Relaxed structures from a DFT study of Ta (Im-3m); in tension along [111]

They can include metastable forms, forms that only their symmetry keeps from distorting, and reference structures, such as a clean host or a free molecule. Many lattices were held, and may come from another functional.

The crystal (Ta), relaxed in r2SCAN with its tensile strain held at 1% and its other strains free:
{"group": "R-3m", "cell": {"a": 4.656, "c": 2.889}, "sites": [["Ta", "3a", 0, 0, 0]]}

The crystal (Ta), relaxed in r2SCAN with its tensile strain held at 2.5% and its other strains free:
{"group": "R-3m", "cell": {"a": 4.634, "c": 2.932}, "sites": [["Ta", "3a", 0, 0, 0]]}

The crystal (Ta), relaxed in r2SCAN with its tensile strain held at 5% and its other strains free:
{"group": "R-3m", "cell": {"a": 4.598, "c": 3.003}, "sites": [["Ta", "3a", 0, 0, 0]]}

The crystal (Ta), relaxed in r2SCAN with its tensile strain held at 7.5% and its other strains free:
{"group": "R-3m", "cell": {"a": 4.56, "c": 3.075}, "sites": [["Ta", "3a", 0, 0, 0]]}

The crystal (Ta), relaxed in r2SCAN with its tensile strain held at 10% and its other strains free:
{"group": "R-3m", "cell": {"a": 4.513, "c": 3.146}, "sites": [["Ta", "3a", 0, 0, 0]]}

The crystal (Ta), relaxed in r2SCAN with its tensile strain held at 12.5% and its other strains free:
{"group": "R-3m", "cell": {"a": 4.477, "c": 3.218}, "sites": [["Ta", "3a", 0, 0, 0]]}

The crystal (Ta), relaxed in r2SCAN with its tensile strain held at 8.75% and its other strains free:
{"group": "R-3m", "cell": {"a": 4.537, "c": 3.111}, "sites": [["Ta", "3a", 0, 0, 0]]}

The crystal (Ta), relaxed in r2SCAN with its tensile strain held at 9.38% and its other strains free:
{"group": "R-3m", "cell": {"a": 4.524, "c": 3.129}, "sites": [["Ta", "3a", 0, 0, 0]]}

The crystal (Ta), relaxed in r2SCAN with its tensile strain held at 15% and its other strains free:
{"group": "R-3m", "cell": {"a": 4.45, "c": 3.289}, "sites": [["Ta", "3a", 0, 0, 0]]}

The crystal (Ta), relaxed in r2SCAN with its tensile strain held at 17.5% and its other strains free:
{"group": "R-3m", "cell": {"a": 4.426, "c": 3.361}, "sites": [["Ta", "3a", 0, 0, 0]]}

The crystal (Ta), relaxed in r2SCAN with its tensile strain held at 20% and its other strains free:
{"group": "R-3m", "cell": {"a": 4.404, "c": 3.432}, "sites": [["Ta", "3a", 0, 0, 0]]}

The crystal (Ta), relaxed in r2SCAN with its tensile strain held at 22.5% and its other strains free:
{"group": "R-3m", "cell": {"a": 4.383, "c": 3.504}, "sites": [["Ta", "3a", 0, 0, 0]]}

The crystal (Ta), relaxed in r2SCAN with its tensile strain held at 25% and its other strains free:
{"group": "R-3m", "cell": {"a": 4.363, "c": 3.576}, "sites": [["Ta", "3a", 0, 0, 0]]}

The crystal (Ta), relaxed in r2SCAN with its tensile strain held at 27.5% and its other strains free:
{"group": "R-3m", "cell": {"a": 4.342, "c": 3.647}, "sites": [["Ta", "3a", 0, 0, 0]]}

The crystal (Ta), relaxed in r2SCAN with its tensile strain held at 30% and its other strains free:
{"group": "R-3m", "cell": {"a": 4.325, "c": 3.719}, "sites": [["Ta", "3a", 0, 0, 0]]}

The crystal (Ta), relaxed in r2SCAN with its tensile strain held at 32.5% and its other strains free:
{"group": "R-3m", "cell": {"a": 4.305, "c": 3.79}, "sites": [["Ta", "3a", 0, 0, 0]]}

The crystal (Ta), relaxed in r2SCAN with its tensile strain held at 35% and its other strains free:
{"group": "R-3m", "cell": {"a": 4.284, "c": 3.862}, "sites": [["Ta", "3a", 0, 0, 0]]}

The crystal (Ta), relaxed in r2SCAN with its tensile strain held at 40% and its other strains free:
{"group": "R-3m", "cell": {"a": 4.242, "c": 4.005}, "sites": [["Ta", "3a", 0, 0, 0]]}

The crystal (Ta), relaxed in r2SCAN with its tensile strain held at 42.5% and its other strains free:
{"group": "R-3m", "cell": {"a": 4.211, "c": 4.076}, "sites": [["Ta", "3a", 0, 0, 0]]}

The crystal (Ta), relaxed in r2SCAN with its tensile strain held at 37.5% and its other strains free:
{"group": "R-3m", "cell": {"a": 4.264, "c": 3.933}, "sites": [["Ta", "3a", 0, 0, 0]]}

The crystal (Ta), relaxed in PBEsol with its tensile strain held at 1% and its other strains free:
{"group": "R-3m", "cell": {"a": 4.624, "c": 2.869}, "sites": [["Ta", "3a", 0, 0, 0]]}

The crystal (Ta), relaxed in PBEsol with its tensile strain held at 2.5% and its other strains free:
{"group": "R-3m", "cell": {"a": 4.602, "c": 2.912}, "sites": [["Ta", "3a", 0, 0, 0]]}

The crystal (Ta), relaxed in PBEsol with its tensile strain held at 5% and its other strains free:
{"group": "R-3m", "cell": {"a": 4.565, "c": 2.983}, "sites": [["Ta", "3a", 0, 0, 0]]}

The crystal (Ta), relaxed in PBEsol with its tensile strain held at 7.5% and its other strains free:
{"group": "R-3m", "cell": {"a": 4.525, "c": 3.054}, "sites": [["Ta", "3a", 0, 0, 0]]}

The crystal (Ta), relaxed in PBEsol with its tensile strain held at 10% and its other strains free:
{"group": "R-3m", "cell": {"a": 4.481, "c": 3.125}, "sites": [["Ta", "3a", 0, 0, 0]]}

The crystal (Ta), relaxed in PBEsol with its tensile strain held at 12.5% and its other strains free:
{"group": "R-3m", "cell": {"a": 4.449, "c": 3.196}, "sites": [["Ta", "3a", 0, 0, 0]]}

The crystal (Ta), relaxed in PBEsol with its tensile strain held at 8.75% and its other strains free:
{"group": "R-3m", "cell": {"a": 4.502, "c": 3.089}, "sites": [["Ta", "3a", 0, 0, 0]]}

The crystal (Ta), relaxed in PBEsol with its tensile strain held at 8.12% and its other strains free:
{"group": "R-3m", "cell": {"a": 4.513, "c": 3.071}, "sites": [["Ta", "3a", 0, 0, 0]]}

The crystal (Ta), relaxed in PBEsol with its tensile strain held at 15% and its other strains free:
{"group": "R-3m", "cell": {"a": 4.422, "c": 3.267}, "sites": [["Ta", "3a", 0, 0, 0]]}

The crystal (Ta), relaxed in PBEsol with its tensile strain held at 17.5% and its other strains free:
{"group": "R-3m", "cell": {"a": 4.398, "c": 3.338}, "sites": [["Ta", "3a", 0, 0, 0]]}

The crystal (Ta), relaxed in PBEsol with its tensile strain held at 20% and its other strains free:
{"group": "R-3m", "cell": {"a": 4.375, "c": 3.409}, "sites": [["Ta", "3a", 0, 0, 0]]}

The crystal (Ta), relaxed in PBEsol with its tensile strain held at 22.5% and its other strains free:
{"group": "R-3m", "cell": {"a": 4.357, "c": 3.48}, "sites": [["Ta", "3a", 0, 0, 0]]}

The crystal (Ta), relaxed in PBEsol with its tensile strain held at 25% and its other strains free:
{"group": "R-3m", "cell": {"a": 4.335, "c": 3.551}, "sites": [["Ta", "3a", 0, 0, 0]]}

The crystal (Ta), relaxed in PBEsol with its tensile strain held at 27.5% and its other strains free:
{"group": "R-3m", "cell": {"a": 4.316, "c": 3.622}, "sites": [["Ta", "3a", 0, 0, 0]]}

The crystal (Ta), relaxed in PBEsol with its tensile strain held at 30% and its other strains free:
{"group": "R-3m", "cell": {"a": 4.298, "c": 3.693}, "sites": [["Ta", "3a", 0, 0, 0]]}

The crystal (Ta), relaxed in PBEsol with its tensile strain held at 32.5% and its other strains free:
{"group": "R-3m", "cell": {"a": 4.278, "c": 3.764}, "sites": [["Ta", "3a", 0, 0, 0]]}

The crystal (Ta), relaxed in PBEsol with its tensile strain held at 37.5% and its other strains free:
{"group": "R-3m", "cell": {"a": 4.234, "c": 3.906}, "sites": [["Ta", "3a", 0, 0, 0]]}

The crystal (Ta), relaxed in PBEsol with its tensile strain held at 40% and its other strains free:
{"group": "R-3m", "cell": {"a": 4.204, "c": 3.977}, "sites": [["Ta", "3a", 0, 0, 0]]}

The crystal (Ta), relaxed in PBEsol with its tensile strain held at 35% and its other strains free:
{"group": "R-3m", "cell": {"a": 4.256, "c": 3.835}, "sites": [["Ta", "3a", 0, 0, 0]]}

The crystal (Ta), relaxed in RPBE with its tensile strain held at 1% and its other strains free:
{"group": "R-3m", "cell": {"a": 4.705, "c": 2.919}, "sites": [["Ta", "3a", 0, 0, 0]]}

The crystal (Ta), relaxed in RPBE with its tensile strain held at 2.5% and its other strains free:
{"group": "R-3m", "cell": {"a": 4.683, "c": 2.963}, "sites": [["Ta", "3a", 0, 0, 0]]}

The crystal (Ta), relaxed in RPBE with its tensile strain held at 5% and its other strains free:
{"group": "R-3m", "cell": {"a": 4.648, "c": 3.035}, "sites": [["Ta", "3a", 0, 0, 0]]}

The crystal (Ta), relaxed in RPBE with its tensile strain held at 7.5% and its other strains free:
{"group": "R-3m", "cell": {"a": 4.61, "c": 3.107}, "sites": [["Ta", "3a", 0, 0, 0]]}

The crystal (Ta), relaxed in RPBE with its tensile strain held at 10% and its other strains free:
{"group": "R-3m", "cell": {"a": 4.565, "c": 3.179}, "sites": [["Ta", "3a", 0, 0, 0]]}

The crystal (Ta), relaxed in RPBE with its tensile strain held at 12.5% and its other strains free:
{"group": "R-3m", "cell": {"a": 4.53, "c": 3.252}, "sites": [["Ta", "3a", 0, 0, 0]]}

The crystal (Ta), relaxed in RPBE with its tensile strain held at 8.75% and its other strains free:
{"group": "R-3m", "cell": {"a": 4.588, "c": 3.143}, "sites": [["Ta", "3a", 0, 0, 0]]}

The crystal (Ta), relaxed in RPBE with its tensile strain held at 9.38% and its other strains free:
{"group": "R-3m", "cell": {"a": 4.576, "c": 3.161}, "sites": [["Ta", "3a", 0, 0, 0]]}

The crystal (Ta), relaxed in RPBE with its tensile strain held at 15% and its other strains free:
{"group": "R-3m", "cell": {"a": 4.502, "c": 3.324}, "sites": [["Ta", "3a", 0, 0, 0]]}

The crystal (Ta), relaxed in RPBE with its tensile strain held at 17.5% and its other strains free:
{"group": "R-3m", "cell": {"a": 4.478, "c": 3.396}, "sites": [["Ta", "3a", 0, 0, 0]]}

The crystal (Ta), relaxed in RPBE with its tensile strain held at 20% and its other strains free:
{"group": "R-3m", "cell": {"a": 4.456, "c": 3.468}, "sites": [["Ta", "3a", 0, 0, 0]]}

The crystal (Ta), relaxed in RPBE with its tensile strain held at 22.5% and its other strains free:
{"group": "R-3m", "cell": {"a": 4.434, "c": 3.541}, "sites": [["Ta", "3a", 0, 0, 0]]}

The crystal (Ta), relaxed in RPBE with its tensile strain held at 25% and its other strains free:
{"group": "R-3m", "cell": {"a": 4.415, "c": 3.613}, "sites": [["Ta", "3a", 0, 0, 0]]}

The crystal (Ta), relaxed in RPBE with its tensile strain held at 27.5% and its other strains free:
{"group": "R-3m", "cell": {"a": 4.394, "c": 3.685}, "sites": [["Ta", "3a", 0, 0, 0]]}

The crystal (Ta), relaxed in RPBE with its tensile strain held at 30% and its other strains free:
{"group": "R-3m", "cell": {"a": 4.376, "c": 3.757}, "sites": [["Ta", "3a", 0, 0, 0]]}

The crystal (Ta), relaxed in RPBE with its tensile strain held at 32.5% and its other strains free:
{"group": "R-3m", "cell": {"a": 4.357, "c": 3.83}, "sites": [["Ta", "3a", 0, 0, 0]]}

The crystal (Ta), relaxed in RPBE with its tensile strain held at 37.5% and its other strains free:
{"group": "R-3m", "cell": {"a": 4.314, "c": 3.974}, "sites": [["Ta", "3a", 0, 0, 0]]}

The crystal (Ta), relaxed in RPBE with its tensile strain held at 40% and its other strains free:
{"group": "R-3m", "cell": {"a": 4.288, "c": 4.046}, "sites": [["Ta", "3a", 0, 0, 0]]}

The crystal (Ta), relaxed in RPBE with its tensile strain held at 35% and its other strains free:
{"group": "R-3m", "cell": {"a": 4.335, "c": 3.902}, "sites": [["Ta", "3a", 0, 0, 0]]}
